Relaxed structures from a DFT study of these cases:
- solid Ni(C13H14) (C13H14 has SMILES c1c[cH-]c(CCCc2ccc[cH-]2)c1); molecular crystal, 4 formula units per primitive cell
- gaseous Ni(C13H14) (C13H14 has SMILES c1c[cH-]c(CCCc2ccc[cH-]2)c1); 4 formula units per primitive cell

They can include metastable forms, forms that only their symmetry keeps from distorting, and reference structures, such as a clean host or a free molecule. Many lattices were held, and may come from another functional.

The crystal (Ni(C13H14), net moment 8 μB), relaxed in rev-vdW-DF2 with the lattice free:
{"group": "P2_1/c", "cell": {"a": 9.99, "b": 7.513, "c": 13.261, "beta": 98.84}, "sites": [["C", "4e", 0.0773, 0.5034, 0.8455], ["C", "4e", 0.0792, 0.5099, 0.6483], ["C", "4e", 0.1218, 0.5736, 0.7558], ["C", "4e", 0.1505, 0.5901, 0.9331], ["C", "4e", 0.1923, 0.0765, 0.0975], ["C", "4e", 0.2222, 0.7061, 0.7889], ["C", "4e", 0.2405, 0.7157, 0.8979], ["C", "4e", 0.2443, 0.2446, 0.6449], ["C", "4e", 0.3175, 0.1692, 0.8381], ["C", "4e", 0.3354, 0.2412, 0.2456], ["C", "4e", 0.421, 0.2276, 0.918], ["C", "4e", 0.4514, 0.1276, 0.2692], ["C", "4e", 0.4967, 0.6462, 0.1247], ["H", "4e", 0.0034, 0.1032, 0.3454], ["H", "4e", 0.0049, 0.5861, 0.3533], ["H", "4e", 0.0386, 0.6237, 0.5999], ["H", "4e", 0.1389, 0.5655, 0.0123], ["H", "4e", 0.1521, 0.099, 0.0162], ["H", "4e", 0.1564, 0.16, 0.6542], ["H", "4e", 0.2364, 0.0755, 0.8455], ["H", "4e", 0.2778, 0.5177, 0.5993], ["H", "4e", 0.2799, 0.7191, 0.2398], ["H", "4e", 0.2984, 0.1757, 0.5896], ["H", "4e", 0.31, 0.6962, 0.4456], ["H", "4e", 0.4112, 0.5743, 0.0827], ["H", "4e", 0.4345, 0.1845, 0.9973], ["H", "4e", 0.4907, 0.0372, 0.2164], ["Ni", "4e", 0.292, 0.0487, 0.3522]]}

A free molecule (13 C, 14 H and 1 Ni atoms, net moment 2 μB), relaxed in rev-vdW-DF2:
28
pbc="F F F"
H -2.685 -0.012 2.169
H -2.458 -0.142 0.423
H -1.967 2.132 1.448
H -0.604 1.425 2.321
H -1.661 -2.121 1.804
H -0.422 -1.093 2.532
H 2.639 2.115 -1.368
H 0.534 1.815 -3.046
H 0.823 -2.199 -2.711
H 2.929 -1.915 -1.031
H 1.711 1.902 1.17
H -1.679 1.418 -1.549
H -1.442 -1.878 -1.273
H 1.95 -1.419 1.447
C -1.916 -0.023 1.378
C -1.195 1.342 1.392
C -1.009 -1.25 1.609
C 1.605 1.947 -1.076
C 0.496 1.789 -1.96
C 0.769 -1.999 -1.643
C 1.878 -1.85 -0.759
C 1.113 1.847 0.261
C -0.675 1.592 -1.166
C -0.428 -1.842 -0.879
C 1.362 -1.601 0.55
C -0.299 1.613 0.217
C -0.069 -1.581 0.484
Ni 0.7 -0.012 -0.743
